Relaxed structures from a DFT study of these cases:
- an O vacancy near the interface of amorphous Al2O3 on amorphous InGa3Zn2O8
- an O vacancy with added H near the interface of amorphous Al2O3 on amorphous InGa3Zn2O8

They can include metastable forms and reference structures, such as a clean host or a free molecule. Learned potentials proposed many of the starting structures, and made any amorphous part.

A periodic cell (Al52Ga30HIn10O157Zn20, charge +3), relaxed in r2SCAN:
270
Lattice="11 0 0 0 11 0 0 0 25.3497" pbc="T T T"
Ga 8.442 3.988 0.194
O 7.859 9.409 0.237
O 0.252 9.857 0.255
In 2.547 3.892 0.426
Zn 7.505 0.344 0.72
Zn 3.609 0.681 0.685
O 5.635 7.17 0.692
Ga 5.555 5.208 0.972
Ga 3.493 7.344 0.982
O 1.53 7.701 1.027
Ga 9.555 9.154 0.977
O 9.071 5.552 1.081
O 5.754 3.191 1.203
O 3.701 5.473 1.153
In 0.13 6.167 1.378
Zn 10.96 2.845 1.647
O 9.014 2.885 1.56
O 0.316 0.928 1.742
O 2.945 2.264 1.675
O 3.255 10.071 1.681
Zn 1.382 10.098 1.941
O 8.95 10.596 2.144
O 6.23 0.355 2.194
O 9.91 7.828 2.29
O 0.839 4.389 2.365
Ga 6.033 2.108 2.622
Zn 8.348 6.422 2.714
O 6.021 5.511 2.799
O 3.959 7.815 2.761
O 7.278 8.011 3.058
Ga 10.21 0.401 3.233
Zn 8.742 3.664 3.267
Ga 5.653 7.285 3.342
Ga 3.837 9.826 3.405
Ga 2.827 2.021 3.473
In 7.266 10.027 3.481
O 0.347 9.878 3.629
O 0.94 6.697 3.725
O 4.639 2.541 3.867
O 7.297 2.475 3.905
Zn 4.774 4.574 3.891
Ga 10.733 8.095 3.942
O 2.823 0.315 4.053
Ga 1.291 4.786 4.108
O 9.997 1.944 4.268
O 8.736 5.26 4.258
Zn 2.772 7.14 4.261
O 5.397 9.744 4.371
O 1.794 2.953 4.633
O 3.129 5.252 4.706
O 8.705 10.727 4.884
O 2.944 8.893 5.011
Ga 8.285 1.561 5.207
O 5.213 7.23 5.174
Zn 1.619 10.35 5.152
Ga 5.452 2.445 5.581
O 5.879 4.255 5.606
O 10.078 8.011 5.625
O 0.523 4.731 5.838
Zn 10.679 2.939 5.899
Ga 4.612 8.86 5.966
O 6.633 1.13 6.073
In 7.794 4.989 6.141
Zn 4.758 5.861 6.365
O 8.725 2.901 6.491
In 2.42 3.853 6.592
Zn 10.742 6.35 6.623
In 9.147 9.599 6.673
O 0.571 10.306 6.706
O 4.027 2.438 6.757
O 4.535 10.454 6.981
O 7.111 9.172 7.181
O 9.148 5.76 7.448
Ga 6.317 10.812 7.392
O 0.923 2.482 7.457
O 1.349 7.058 7.473
O 6.288 6.007 7.594
O 3.66 5.112 7.744
Zn 1.474 0.612 7.795
O 4.228 8.051 7.766
Ga 0.864 8.755 7.789
O 8.857 0.281 8.045
Ga 4.438 1.913 8.466
In 8.035 2.241 8.476
O 10.112 8.867 8.462
O 6.133 1.191 8.682
Zn 2.915 6.753 8.711
Ga 3.861 9.798 8.669
In 6.202 7.831 8.759
O 3.139 0.732 8.897
Ga 5.405 4.839 8.927
O 2.04 9.506 8.935
O 7.116 4.06 9.034
Ga 0.355 2.765 9.248
Zn 8.78 5.18 9.252
O 9.626 3.255 9.512
O 5.519 9.723 9.583
O 0.254 0.885 9.698
O 4.506 3.3 9.664
O 1.646 3.97 9.786
Ga 9.592 10.937 9.753
O 4.87 6.325 9.928
O 7.815 7.229 9.928
Ga 9.517 7.913 9.918
O 10.168 6.251 10.266
Zn 1.916 0.064 10.388
O 8.209 1.014 10.531
Zn 6.299 0.25 10.566
O 2.237 6.944 10.652
Ga 3.088 3.348 10.83
O 9.777 9.485 10.969
In 0.818 5.439 11.146
O 3.031 9.839 11.327
O 2.441 1.771 11.533
In 9.129 2.584 11.652
Zn 7.777 6.315 11.744
Ga 4.36 6.409 11.724
O 10.984 3.549 11.936
Ga 2.217 8.346 11.919
O 5.317 1.054 12.037
O 3.511 4.694 12.031
O 8.218 4.481 12.132
O 6.028 6.944 12.366
Zn 3.692 0.188 12.55
O 10.294 1.112 12.825
Ga 1.08 1.569 12.822
Ga 9.839 9.107 12.819
O 8.474 7.848 12.926
O 3.479 7.492 13.006
O 0.629 8.341 12.967
O 0.652 5.649 13.256
Ga 6.179 1.888 13.393
O 1.967 0.078 13.504
Ga 6.713 8.263 13.514
O 8.028 2.139 13.608
O 5.989 3.703 13.644
Al 0.053 4.067 13.652
Al 7.83 4.099 13.829
Zn 4.112 4.171 13.759
O 6.559 10.057 13.76
O 1.278 2.878 14.074
Al 0.73 7.064 14.245
O 9.717 10.038 14.398
Ga 9.45 0.963 14.58
O 9.561 4.056 14.586
O 7.511 5.612 14.786
Al 3.75 7.509 14.839
O 4.22 5.715 15.027
O 5.523 1.379 15.1
O 5.795 7.622 15.083
O 3.375 9.32 15.085
Al 2.007 10.481 15.14
O 2.094 6.794 15.277
O 10.35 7.292 15.28
Al 6.49 10.863 15.3
O 3.301 3.439 15.496
Al 5.896 5.793 15.622
Al 8.806 6.492 15.707
Al 1.46 2.514 15.846
O 8.089 0.382 15.899
O 10.56 1.917 15.897
Al 2.568 5.132 15.882
Al 9.969 9.001 15.878
O 2.308 0.959 16.042
O 0.682 9.664 16.05
O 8.309 8.219 16.085
Al 4.814 2.712 16.154
O 0.862 4.284 16.167
Al 9.898 3.603 16.398
O 5.868 4.127 16.476
O 5.776 9.824 16.513
Al 6.629 8.226 16.712
Al 4.102 9.393 16.713
O 8.185 2.889 16.939
O 9.068 5.212 16.937
O 4.106 7.675 16.983
O 6.745 6.377 17.18
Al 7.399 4.428 17.352
Al 8.069 1.229 17.463
O 4.38 1.948 17.646
O 2.704 5.323 17.626
O 2.948 10.201 17.658
O 1.613 2.523 17.818
Al 1.182 9.623 17.785
Al 2.754 1.031 17.919
Al 2.958 6.997 18.126
Al 1.263 4.338 18.229
O 10.284 9.106 18.17
O 6.633 0.641 18.324
O 10.379 3.48 18.272
O 1.488 7.958 18.261
O 6.943 8.549 18.446
O 9.442 0.821 18.51
O 0.971 0.2 18.626
Al 0.008 1.812 18.584
O 0.219 5.731 18.691
Al 7.346 6.846 18.91
Al 9.553 5.045 19.036
Al 10.836 7.454 18.972
O 7.618 4.763 19.093
O 9.09 6.865 19.142
Al 5.214 1.571 19.184
Al 6.476 10.084 19.327
Al 9.545 10.25 19.364
O 3.483 0.95 19.67
O 3.596 6.808 19.746
O 4.839 9.348 19.662
O 1.993 4.228 20.017
O 6.049 2.9 20.132
O 6.075 6.439 20.087
O 8.031 10.056 20.237
O 0.544 1.893 20.308
Al 1.079 0.145 20.497
Al 6.239 4.691 20.504
O 5.772 0.442 20.607
Al 4.988 7.805 20.598
O 2.222 9.748 20.631
Al 3.052 5.469 20.731
O 0.274 7.503 20.723
Al 3.906 10.505 20.675
O 9.819 4.76 20.818
O 10.532 10.297 20.801
Al 1.441 3.042 21.228
O 4.462 4.601 21.377
Al 6.62 1.775 21.467
Al 0.153 5.809 21.649
Al 1.856 8.177 21.559
O 6.333 8.525 21.646
O 1.934 6.296 21.831
O 8.321 2.25 21.944
O 3.713 8.177 21.884
Al 7.686 9.556 21.898
O 7.263 4.835 22.033
Al 8.849 3.997 22.095
O 1.099 0.374 22.305
O 2.794 2.419 22.255
O 0.629 4.052 22.398
O 4.013 10.909 22.508
Al 10.717 10.175 22.611
Al 4.224 3.386 22.657
O 9.184 9.077 22.739
O 7.175 0.083 22.834
O 5.712 2.437 22.844
Al 2.575 0.808 23.059
O 10.194 6.194 23.053
O 0.924 8.817 23.111
Al 6.696 5.747 23.449
O 5.116 6.373 23.421
Al 4.418 7.943 23.446
Al 8.491 1.288 23.467
Al 5.471 10.825 23.544
Al 9.338 7.542 23.608
O 10.013 0.459 23.875
O 9.327 3.802 23.86
Al 0.096 4.057 24.047
O 7.68 7.108 24.035
O 5.574 9.154 24.109
O 4.129 3.502 24.418
O 3.161 8.164 24.65
O 2.128 0.481 24.713
Al 5.778 2.603 24.773
O 6.739 4.585 24.845
Al 1.445 8.636 24.813
O 5.173 0.872 24.921
O 7.583 1.903 24.855
O 0.527 2.604 25.032
O 1.003 5.156 25.067
H 9.995 7.876 25.109
Al 6.701 8.197 25.087
Al 0.397 0.777 25.172

A periodic cell (Al52Ga30HIn10O157Zn20, net moment 1 μB), relaxed in r2SCAN:
270
Lattice="11 0 0 0 11 0 0 0 25.3497" pbc="T T T"
Ga 8.439 4.036 0.192
O 7.854 9.412 0.215
O 0.254 9.867 0.241
In 2.537 3.898 0.424
Zn 7.498 0.344 0.716
Zn 3.61 0.687 0.676
O 5.643 7.189 0.712
Ga 5.551 5.223 0.961
Ga 3.501 7.361 0.952
O 1.531 7.704 1
Ga 9.549 9.166 0.962
O 3.699 5.488 1.112
O 9.073 5.589 1.071
O 5.747 3.194 1.187
In 0.137 6.181 1.387
O 8.99 2.919 1.55
Zn 10.932 2.846 1.639
O 0.296 0.933 1.726
O 2.946 2.266 1.663
O 3.244 10.07 1.652
Zn 1.374 10.129 1.937
O 8.938 10.609 2.122
O 6.217 0.363 2.183
O 0.849 4.376 2.332
O 9.905 7.851 2.275
Ga 6.025 2.119 2.614
Zn 8.349 6.441 2.723
O 3.945 7.822 2.737
O 6.016 5.51 2.786
O 7.273 8.025 3.066
Ga 10.187 0.407 3.238
Zn 8.743 3.679 3.28
Ga 5.644 7.29 3.32
Ga 3.822 9.813 3.382
Ga 2.83 2.025 3.467
In 7.252 10.042 3.488
O 0.339 9.891 3.617
O 0.925 6.697 3.677
O 4.638 2.548 3.862
O 7.295 2.486 3.887
Zn 4.784 4.596 3.919
Ga 10.732 8.102 3.933
O 2.811 0.307 4.017
Ga 1.285 4.765 4.083
O 9.986 1.979 4.24
Zn 2.771 7.123 4.249
O 8.727 5.283 4.262
O 5.378 9.745 4.356
O 1.777 2.929 4.624
O 3.094 5.232 4.641
O 8.726 10.75 4.857
O 2.92 8.888 4.987
O 5.16 7.213 5.136
Zn 1.614 10.357 5.144
Ga 8.281 1.58 5.199
Ga 5.448 2.456 5.582
O 5.891 4.26 5.612
O 10.077 8.024 5.614
O 0.518 4.736 5.803
Zn 10.666 2.956 5.905
Ga 4.588 8.841 5.945
O 6.62 1.116 6.029
In 7.806 5.031 6.178
Zn 4.8 5.871 6.412
O 8.713 2.905 6.49
In 2.42 3.875 6.575
Zn 10.752 6.355 6.613
O 4.015 2.427 6.746
In 9.159 9.616 6.672
O 0.583 10.306 6.713
O 4.52 10.444 6.957
O 7.117 9.183 7.163
Ga 6.303 10.814 7.356
O 0.921 2.494 7.452
O 9.191 5.749 7.475
O 1.347 7.061 7.487
O 6.327 6.01 7.632
O 4.229 8.044 7.749
Zn 1.492 0.633 7.771
O 3.65 5.101 7.75
Ga 0.87 8.755 7.803
O 8.875 0.293 8.046
Ga 4.434 1.923 8.462
In 8.034 2.243 8.488
O 10.119 8.89 8.488
Ga 3.864 9.786 8.649
O 6.127 1.177 8.66
Zn 2.913 6.724 8.71
In 6.21 7.832 8.744
O 3.141 0.729 8.893
Ga 5.46 4.839 8.949
O 2.053 9.491 8.953
O 7.131 4.018 9.138
Ga 0.366 2.755 9.244
Zn 8.779 5.158 9.25
O 9.643 3.24 9.533
O 5.502 9.712 9.586
O 0.265 0.879 9.712
O 4.511 3.297 9.671
O 1.643 3.968 9.807
Ga 9.602 10.924 9.755
O 4.87 6.321 9.945
Ga 9.518 7.918 9.931
O 7.8 7.299 9.97
O 10.114 6.247 10.344
Zn 1.918 0.04 10.376
Zn 6.303 0.24 10.548
O 8.21 0.993 10.545
O 2.199 6.939 10.658
Ga 3.095 3.353 10.831
O 9.806 9.483 11
In 0.797 5.429 11.154
O 3.02 9.833 11.355
O 2.458 1.77 11.545
In 9.126 2.585 11.647
Zn 7.824 6.302 11.732
Ga 4.404 6.396 11.741
Ga 2.219 8.325 11.924
O 5.331 1.038 12.046
O 0 3.523 11.963
O 3.529 4.69 12.046
O 8.238 4.468 12.168
O 6.065 6.904 12.403
Zn 3.681 0.204 12.541
O 10.292 1.104 12.845
Ga 1.075 1.577 12.814
Ga 9.853 9.104 12.845
O 3.501 7.483 13.008
O 8.503 7.83 12.969
O 0.645 8.339 13.006
O 0.635 5.644 13.278
Ga 6.186 1.873 13.402
O 1.966 0.09 13.521
Ga 6.738 8.236 13.529
O 8.03 2.123 13.636
O 5.992 3.684 13.68
Al 0.053 4.056 13.67
Al 7.834 4.086 13.845
Zn 4.117 4.158 13.768
O 6.573 10.031 13.779
O 1.282 2.868 14.089
Al 0.726 7.056 14.269
O 9.722 10.027 14.434
Ga 9.455 0.952 14.594
O 9.565 4.039 14.61
O 7.515 5.598 14.807
Al 3.759 7.502 14.839
O 4.224 5.705 15.038
O 5.525 1.361 15.115
O 5.796 7.61 15.099
O 3.384 9.31 15.1
Al 2.019 10.481 15.148
O 2.104 6.787 15.279
O 10.36 7.282 15.324
Al 6.493 10.846 15.31
O 3.309 3.431 15.508
Al 5.899 5.782 15.635
Al 8.807 6.487 15.726
O 8.087 0.37 15.915
O 10.565 1.907 15.92
Al 1.466 2.512 15.856
Al 2.572 5.126 15.891
Al 9.977 8.994 15.927
O 2.314 0.96 16.052
O 8.305 8.211 16.096
O 0.698 9.66 16.053
Al 4.818 2.7 16.164
O 0.871 4.281 16.165
Al 9.898 3.594 16.413
O 5.864 4.118 16.497
O 5.775 9.81 16.522
Al 6.628 8.213 16.727
Al 4.104 9.378 16.736
O 8.177 2.879 16.947
O 9.061 5.198 16.945
O 4.108 7.662 17.003
O 6.745 6.367 17.191
Al 7.399 4.421 17.367
Al 8.06 1.221 17.474
O 2.714 5.317 17.631
O 4.38 1.94 17.657
O 2.944 10.199 17.657
O 1.62 2.528 17.824
Al 1.19 9.619 17.787
Al 2.752 1.025 17.924
Al 2.955 6.989 18.147
O 10.277 9.109 18.142
Al 1.264 4.349 18.247
O 6.625 0.628 18.326
O 10.377 3.472 18.273
O 1.486 7.955 18.254
O 9.443 0.822 18.505
O 6.942 8.54 18.455
O 0.968 0.202 18.615
Al 0.009 1.811 18.575
O 0.212 5.732 18.651
Al 7.349 6.841 18.927
Al 9.563 5.06 19.029
Al 10.845 7.439 18.999
O 7.621 4.752 19.102
O 9.084 6.867 19.135
Al 5.21 1.55 19.198
Al 6.467 10.066 19.346
Al 9.546 10.25 19.355
O 4.819 9.348 19.623
O 3.479 0.93 19.676
O 3.574 6.811 19.769
O 1.994 4.237 20.027
O 6.053 2.886 20.127
O 6.058 6.423 20.071
O 8.039 10.074 20.223
O 0.549 1.896 20.298
Al 1.075 0.149 20.492
Al 6.226 4.684 20.504
O 5.777 0.433 20.61
Al 4.999 7.818 20.592
O 2.191 9.739 20.61
O 0.281 7.512 20.725
Al 3.879 10.457 20.675
O 9.831 4.772 20.808
Al 3.042 5.48 20.776
O 10.522 10.326 20.791
Al 1.433 3.053 21.224
O 4.467 4.586 21.365
Al 6.626 1.768 21.466
Al 1.845 8.14 21.538
Al 0.178 5.85 21.638
O 6.34 8.53 21.608
O 8.326 2.263 21.941
O 1.959 6.27 21.913
O 3.712 8.234 21.859
Al 7.679 9.545 21.875
O 7.263 4.84 22.026
Al 8.862 4.02 22.089
O 2.79 2.426 22.245
O 1.1 0.376 22.298
O 0.602 4.033 22.395
O 4.006 10.921 22.497
Al 4.223 3.388 22.65
Al 10.716 10.168 22.593
O 9.18 9.077 22.722
O 7.174 0.087 22.817
O 5.714 2.443 22.835
Al 2.573 0.818 23.049
O 10.185 6.186 23.044
O 0.916 8.821 23.103
Al 6.675 5.76 23.433
O 5.103 6.378 23.41
Al 4.417 7.945 23.411
Al 8.488 1.289 23.459
Al 5.467 10.819 23.529
Al 9.333 7.541 23.593
O 10.009 0.459 23.86
O 9.313 3.815 23.862
Al 0.083 4.071 24.042
O 7.675 7.11 24.024
O 5.561 9.16 24.109
O 4.121 3.492 24.409
O 3.161 8.179 24.623
O 2.124 0.502 24.703
O 7.574 1.892 24.842
Al 5.777 2.601 24.765
O 6.734 4.597 24.835
Al 1.444 8.641 24.797
O 5.166 0.872 24.901
O 0.507 2.609 25.021
O 0.992 5.161 25.063
H 9.991 7.89 25.088
Al 6.689 8.199 25.075
Al 0.39 0.784 25.16

A periodic cell (Al52Ga30HIn10O157Zn20, charge +1), relaxed in r2SCAN:
270
Lattice="11 0 0 0 11 0 0 0 25.3497" pbc="T T T"
Ga 8.361 3.887 0.063
O 0.199 10.22 0.111
In 2.459 3.815 0.394
Zn 3.547 0.64 0.696
Zn 7.323 0.43 0.77
O 6.006 7.135 0.895
Ga 5.572 5.212 0.962
Ga 3.155 7.178 1.074
O 5.677 3.239 1.162
O 3.717 5.395 1.16
In 10.984 6.105 1.474
O 1.413 7.584 1.456
Zn 1.26 9.517 1.49
O 3.109 10.043 1.635
O 3.019 2.284 1.686
O 0.18 1.254 1.783
O 8.828 3.71 1.789
O 5.894 0.382 2.149
O 8.593 10.969 2.205
Zn 10.533 2.974 2.338
O 0.817 4.454 2.433
Ga 5.8 2.128 2.6
O 9.757 7.273 2.618
O 3.98 7.786 2.642
O 6.068 5.405 2.838
Ga 10.153 0.331 3.04
Ga 5.721 7.291 3.021
Zn 7.811 4.305 3.308
O 7.232 8.196 3.338
O 0.273 9.822 3.402
Ga 3.724 9.915 3.35
Ga 2.7 2.062 3.45
In 7.124 10.235 3.537
O 7.159 2.515 3.82
O 4.52 2.607 3.907
Ga 10.86 8.057 3.859
Zn 4.743 4.628 3.97
O 2.743 0.383 4.052
O 1.084 6.739 4.138
Zn 8.477 7.047 4.144
O 10.019 1.919 4.155
Ga 1.29 4.855 4.205
Zn 2.968 7.131 4.305
O 5.255 9.918 4.387
O 1.67 2.956 4.637
O 8.552 5.286 4.731
O 3.116 5.164 4.797
O 2.857 8.969 4.926
O 8.64 10.797 4.939
O 5.02 7.265 5.013
Zn 1.454 10.362 4.967
Ga 8.306 1.67 5.055
O 9.857 7.982 5.462
Ga 5.401 2.485 5.577
O 5.865 4.268 5.686
Zn 10.738 2.861 5.81
O 0.504 4.684 5.939
Ga 4.512 8.911 5.882
O 6.631 1.208 6.018
Zn 4.785 5.949 6.356
O 8.8 2.825 6.483
In 2.424 3.863 6.623
In 7.736 4.89 6.603
Zn 10.698 6.344 6.582
In 9.164 9.657 6.648
O 0.493 10.266 6.59
O 4.003 2.425 6.791
O 4.489 10.482 6.969
O 7.115 9.239 7.187
Ga 6.275 10.853 7.233
O 1.333 7.061 7.427
O 0.965 2.374 7.463
O 6.253 6.135 7.635
Zn 1.593 0.526 7.682
O 9.215 5.868 7.657
Ga 0.856 8.748 7.707
O 3.678 5.123 7.765
O 4.177 8.097 7.754
O 8.983 0.254 8.121
In 8.083 2.144 8.426
O 10.124 8.804 8.409
Ga 4.499 1.935 8.486
O 6.168 1.132 8.648
O 7.138 4.015 8.727
Zn 2.89 6.752 8.656
Ga 3.863 9.826 8.666
In 6.193 7.906 8.759
O 1.99 9.687 8.757
Ga 5.4 4.886 8.868
O 3.2 0.777 8.956
Ga 0.383 2.7 9.22
Zn 8.886 5.055 9.337
O 9.643 3.195 9.527
O 4.585 3.326 9.686
O 5.446 9.693 9.668
O 1.638 3.954 9.782
Ga 9.502 7.882 9.847
Ga 9.624 10.918 9.836
O 0.236 0.919 9.873
O 4.887 6.335 9.958
O 7.76 7.413 10.02
Zn 1.907 0.092 10.354
Zn 6.336 0.2 10.524
O 10.013 6.243 10.511
O 2.056 6.985 10.533
O 8.213 0.971 10.587
Ga 3.121 3.376 10.795
O 9.855 9.434 10.976
In 0.789 5.424 11.138
O 2.983 9.811 11.246
O 2.511 1.803 11.545
In 9.168 2.541 11.664
Zn 7.937 6.319 11.718
Ga 4.533 6.362 11.751
Ga 2.215 8.295 11.842
O 5.372 1.008 12.02
O 0.006 3.536 11.958
O 3.55 4.709 12.02
O 8.215 4.421 12.113
Zn 3.719 0.17 12.431
O 6.156 6.846 12.458
Ga 1.13 1.57 12.798
Ga 9.908 9.074 12.83
O 10.348 1.089 12.852
O 3.539 7.479 12.907
O 8.577 7.79 13.008
O 0.697 8.329 12.997
O 0.695 5.64 13.274
Ga 6.224 1.833 13.379
O 2.047 0.079 13.466
O 8.067 2.109 13.63
Ga 6.818 8.214 13.552
O 6.002 3.642 13.67
Al 0.089 4.06 13.662
Zn 4.13 4.129 13.731
Al 7.837 4.072 13.809
O 6.632 10.01 13.769
O 1.314 2.864 14.071
Al 0.779 7.055 14.267
O 9.753 10 14.424
Ga 9.504 0.915 14.584
O 9.59 4.056 14.596
Al 3.808 7.489 14.717
O 7.53 5.575 14.798
O 4.263 5.701 14.989
O 5.574 1.334 15.096
O 5.804 7.61 15.097
O 3.459 9.271 15.067
Al 2.108 10.473 15.088
O 2.177 6.798 15.262
O 10.419 7.257 15.334
Al 6.547 10.825 15.297
O 3.353 3.428 15.488
Al 5.92 5.796 15.628
Al 8.853 6.463 15.671
Al 1.521 2.515 15.829
O 8.136 0.36 15.906
O 10.601 1.908 15.908
Al 2.647 5.136 15.887
Al 10.021 8.973 15.937
O 2.364 0.958 16.013
O 8.324 8.17 16.037
O 0.779 9.653 15.957
Al 4.872 2.69 16.116
O 0.943 4.279 16.155
Al 9.894 3.563 16.388
O 5.879 4.127 16.478
O 5.84 9.799 16.524
Al 6.681 8.205 16.739
Al 4.175 9.327 16.702
O 9.062 5.181 16.934
O 8.189 2.872 16.952
O 4.208 7.652 17.126
O 6.756 6.373 17.202
Al 7.399 4.421 17.348
Al 8.114 1.207 17.46
O 4.448 1.933 17.615
O 3.037 10.194 17.607
O 2.774 5.31 17.651
Al 1.275 9.634 17.669
O 1.678 2.528 17.82
Al 2.826 1.018 17.872
O 10.273 9.085 17.947
O 10.408 3.446 18.246
Al 1.261 4.347 18.154
Al 2.969 6.998 18.163
O 1.507 7.981 18.157
O 6.697 0.618 18.337
O 0.198 5.731 18.44
O 1.05 0.192 18.527
O 9.516 0.785 18.462
Al 0.067 1.786 18.537
O 7.078 8.567 18.461
Al 9.582 5.078 18.916
Al 7.38 6.839 18.926
Al 10.901 7.411 18.88
O 7.614 4.786 19.087
O 9.13 6.879 19.127
Al 5.27 1.555 19.157
Al 9.608 10.182 19.244
Al 6.593 10.079 19.369
O 3.538 0.929 19.631
O 5.006 9.291 19.76
O 3.246 6.891 19.899
O 6.082 2.87 20.115
O 1.811 4.312 20.094
O 6.036 6.455 20.083
O 0.571 1.797 20.292
O 8.171 10.149 20.267
Al 1.204 0.068 20.382
Al 6.23 4.669 20.479
O 2.395 9.709 20.491
O 10.768 9.973 20.528
O 5.787 0.421 20.593
O 0.544 7.252 20.551
O 9.847 4.776 20.718
Al 4.029 10.509 20.669
Al 3.049 5.402 20.779
Al 5.332 7.914 20.854
Al 2.202 8.002 21.153
Al 1.349 3.013 21.252
O 4.471 4.531 21.293
Al 6.606 1.713 21.499
Al 0.269 5.694 21.475
O 8.315 2.201 21.781
O 6.676 8.559 21.785
Al 8.847 3.91 21.881
O 3.912 8.169 21.918
O 7.315 4.843 21.963
Al 7.901 9.733 21.984
O 2.107 6.088 22.126
O 2.748 2.377 22.17
O 1.109 0.149 22.252
Al 0.113 9.649 22.263
O 0.506 4.002 22.414
O 4.023 10.919 22.516
Al 4.185 3.346 22.608
O 5.715 2.49 22.823
O 1.256 8.427 22.766
O 7.141 0.19 22.86
O 9.453 9.464 22.896
Al 2.53 0.779 23.045
O 10.614 6.31 23.047
Al 6.757 5.753 23.397
O 5.203 6.356 23.367
Al 8.531 1.705 23.528
O 9.236 3.569 23.639
Al 4.368 7.825 23.558
Al 5.468 10.752 23.589
Al 1.565 6.868 23.685
O 7.777 7.095 24.025
Al 10.956 4.326 24.108
Al 9.483 6.856 24.238
O 5.427 9.084 24.247
O 9.802 0.838 24.318
O 4.065 3.513 24.352
O 2.994 7.548 24.592
O 2.108 0.922 24.701
Al 5.66 2.62 24.762
O 6.752 4.662 24.819
O 1.261 5.464 24.816
Ga 9.548 9.943 24.794
O 5.16 0.869 24.905
O 7.494 2.113 24.936
O 0.506 2.982 25.145
H 10.091 8.059 25.117
Al 6.771 8.219 25.084
Al 0.396 1.111 25.331
O 9.686 5.396 25.26
O 7.808 9.637 25.302
